Relaxed surfaces of In4SbAs3 (P-43m)

Miller indices refer to the conventional cell with roughly a = 6.2 Å. A slab's termination, or an adsorbate's site, needn't be the most stable one. Unless it was free, the lattice is the bulk crystal's, which may come from another functional.

A (110) slab (9 As, 12 In and 3 Sb atoms), relaxed in PBEsol with the first 8 atoms held:
24
Lattice="6.1969 0 0 0 8.7637 0 0 0 25.3659" pbc="T T F"
As 3.098 2.191 11.623
In 1.6 4.382 11.552
As 3.098 6.573 11.623
In 1.6 0 11.695
As 0 0 13.814
In 4.597 2.12 13.814
Sb 0 4.382 13.814
In 4.597 6.644 13.814
As 3.305 2.269 7.039
As 3.305 6.495 7.039
In 2.146 0 7.675
In 1.918 4.382 7.753
Sb 6.176 0 9.41
In 4.548 2.266 9.383
In 4.548 6.497 9.383
As 6.142 4.382 9.465
As 3.037 2.166 15.958
As 3.037 6.598 15.958
In 1.478 0 16.067
In 1.568 4.382 16.145
In 5.042 2.235 17.631
In 5.042 6.529 17.631
As 0.13 4.382 18.378
Sb 0.203 0 18.598

A (320) slab (18 As, 24 In and 6 Sb atoms), relaxed in PBEsol with the first 20 atoms held:
48
Lattice="6.1969 0 0 0 22.3431 0 0 0 25.9272" pbc="T T F"
In 4.597 5.656 11.051
In 1.6 16.743 11.107
As 0 7.734 11.467
As 3.098 18.906 11.467
In 1.6 21.068 11.826
In 4.597 9.813 11.882
As 3.098 0.859 12.326
Sb 0 12.031 12.326
In 1.6 2.994 12.826
In 4.597 14.249 12.77
As 3.098 5.156 13.185
As 0 16.328 13.185
In 1.6 7.318 13.545
In 4.597 18.406 13.601
As 3.098 9.453 14.045
Sb 0 20.624 14.045
In 4.597 0.5 14.488
In 1.6 11.587 14.544
As 0 2.578 14.904
As 3.098 13.75 14.904
As 2.541 19.305 7.589
As 3.26 1.575 7.847
In 1.882 21.716 8.331
Sb 0.682 17.571 8.501
As 3.365 6.086 8.737
In 2.188 3.734 8.875
In 4.649 19.165 9.28
As 3.362 10.296 9.584
In 2.017 8.061 9.821
As 6.002 21.433 9.883
In 4.559 1.231 10.125
As 3.336 14.767 10.514
Sb 0.009 3.444 10.576
In 2.206 12.427 10.639
In 4.943 4.883 15.002
In 1.509 15.866 15.342
In 5.129 9.195 15.665
As 3.1 18.016 15.774
Sb 0.355 6.826 16.116
In 2.381 3.22 16.214
In 1.672 20.205 16.236
In 5.089 13.332 16.512
As 2.909 0.284 16.62
As 0.246 11.126 16.805
In 5.113 17.628 17.367
In 4.793 21.279 17.576
Sb 0.319 15.313 17.881
As 0.257 19.656 18.493

A (100) slab (18 As, 24 In and 6 Sb atoms), relaxed in PBEsol:
48
Lattice="6.1969 0 0 0 12.3937 0 0 0 32.9306" pbc="T T F"
Sb 5.459 11.789 7.024
As 3.559 9.917 7.225
In 1.503 10.943 8.68
In 4.776 1.219 9.046
In 2.529 3.609 8.951
In 4.368 8.312 9.111
As 3.058 6.204 10.036
As 0.027 3.169 10.114
As 2.898 0.025 10.438
As 0.183 9.351 10.388
In 4.606 4.696 11.642
In 1.707 7.711 11.788
In 4.57 10.803 11.775
In 1.492 1.76 11.861
As 3.124 3.218 13.346
Sb 6.143 0.043 13.385
Sb 0.017 6.179 13.351
As 3.127 9.279 13.394
In 1.595 10.818 14.931
In 4.55 1.662 14.96
In 1.615 4.631 15.004
In 4.648 7.802 14.972
As 3.067 0.04 16.446
As 6.177 3.127 16.467
As 3.13 6.237 16.485
As 0.02 9.323 16.463
In 4.582 10.828 17.926
In 1.549 1.605 17.959
In 4.602 4.622 17.999
In 1.647 7.859 17.971
As 3.07 3.082 19.537
Sb 0.053 6.24 19.546
As 3.073 9.415 19.585
Sb 6.18 12.376 19.579
In 4.49 1.514 21.143
In 4.705 7.957 21.069
In 1.627 4.607 21.156
In 1.591 10.893 21.288
As 6.014 3.154 22.543
As 3.299 6.222 22.493
As 6.17 9.365 22.816
As 3.138 0.007 22.895
In 1.829 2.115 23.82
In 1.421 7.415 23.885
In 3.668 9.806 23.98
In 4.694 4.746 24.251
As 2.638 3.72 25.705
Sb 0.738 5.592 25.906

A (211) slab (15 As, 20 In and 5 Sb atoms), relaxed in PBEsol with the first 16 atoms held:
40
Lattice="8.7637 0 0 0 10.7333 0 0 0 25.7244" pbc="T T F"
In 2.262 6.232 10.924
In 6.501 6.232 10.924
As 2.191 3.578 10.965
As 6.573 3.578 10.965
Sb 0 7.156 12.23
As 4.382 7.156 12.23
In 0 9.926 12.23
In 4.382 9.81 12.312
As 2.191 0 13.495
As 6.573 0 13.495
In 2.12 2.654 13.453
In 6.644 2.654 13.453
As 0 3.578 14.76
Sb 4.382 3.578 14.76
In 0 6.232 14.842
In 4.382 6.348 14.76
Sb 7.788 3.358 7.007
As 5.116 3.484 7.167
In 1.928 9.889 7.513
In 8.754 5.813 7.855
In 4.508 5.889 7.854
As 2.231 7.111 8.399
As 6.645 7.325 8.476
In 6.641 9.912 9.167
Sb 4.037 10.661 9.596
As 0.248 0.04 9.71
In 4.429 2.733 9.689
In 8.716 2.709 9.688
As 2.192 7.379 15.921
As 6.572 7.381 15.917
In 2.225 10.224 16.116
In 6.528 10.221 16.125
In 0.006 2.624 17.286
In 4.37 2.473 17.407
In 2.308 5.456 17.553
In 6.456 5.463 17.554
As 4.374 10.581 17.561
Sb 8.761 10.591 17.758
As 2.178 3.337 18.806
As 6.58 3.333 18.787

A (311) slab (18 As, 24 In and 6 Sb atoms), relaxed in PBEsol with the first 16 atoms held:
48
Lattice="8.7637 0 0 4.3818 14.5329 0 0 0 24.2253" pbc="T T F"
Sb 4.382 6.606 10.907
As 8.764 6.606 10.907
As 6.573 13.872 10.907
As 10.955 13.872 10.907
In 2.262 1.96 11.328
In 6.501 1.96 11.328
In 8.764 9.205 11.45
In 4.382 9.334 11.389
As 4.382 2.642 12.775
Sb 8.764 2.642 12.775
As 6.573 9.909 12.775
As 10.955 9.909 12.775
In 6.501 12.53 13.197
In 11.026 12.53 13.197
In 4.382 5.242 13.318
In 8.764 5.371 13.258
Sb 5.381 14.424 6.897
As 3.156 7.152 7.037
As 5.638 7.126 7.064
As 8.049 14.508 7.084
In 8.873 2.237 8.106
In 4.236 2.286 8.116
In 6.343 9.384 8.121
In 11.221 9.411 8.101
As 6.568 3.262 8.944
Sb 8.781 10.534 8.896
As 2.162 3.51 9.119
As 4.401 10.791 9.139
In 6.598 5.99 9.378
In 2.151 6.168 9.381
In 8.715 13.394 9.456
In 4.425 13.472 9.455
As 2.216 5.966 14.595
As 6.553 6.073 14.563
As 4.39 13.194 14.6
Sb 8.729 13.333 14.628
In 4.383 1.582 15.238
In 10.985 8.554 15.17
In 6.679 8.729 15.171
In 8.727 1.236 15.318
In 1.371 4.156 16.329
In 7.318 4.217 16.253
In 9.538 11.336 16.392
In 3.605 11.423 16.412
As 2.21 1.756 16.724
As 8.814 8.888 16.676
As 6.524 1.819 16.75
Sb 4.488 8.865 16.892

A (210) slab (12 As, 16 In and 4 Sb atoms), relaxed in PBEsol with the first 13 atoms held:
32
Lattice="6.1969 0 0 0 13.8566 0 0 0 26.0956" pbc="T T F"
In 1.6 7.599 10.702
Sb 0 2.771 11.327
As 3.098 9.7 11.327
In 4.597 4.917 12.042
In 1.6 11.801 11.952
As 3.098 0 12.713
As 0 6.928 12.713
In 4.597 8.939 13.383
In 1.6 2.056 13.473
As 3.098 4.157 14.098
Sb 0 11.085 14.098
In 1.6 6.258 14.723
In 4.597 13.231 14.814
As 2.548 10.596 7.544
Sb 0.693 8.754 8.22
As 3.241 1.298 8.38
In 1.887 12.901 8.576
In 4.659 10.236 9.19
In 2.204 3.34 9.682
As 3.319 5.694 9.881
As 6.003 12.412 10.075
In 4.554 0.649 10.572
As 3.153 8.303 15.53
As 0.08 1.34 15.62
In 4.951 3.604 15.857
In 1.684 10.413 16.22
In 2.474 1.86 16.911
As 2.915 12.761 16.913
In 5.18 7.733 17.06
Sb 0.401 5.373 17.226
In 4.816 11.319 17.673
As 0.293 9.617 18.417
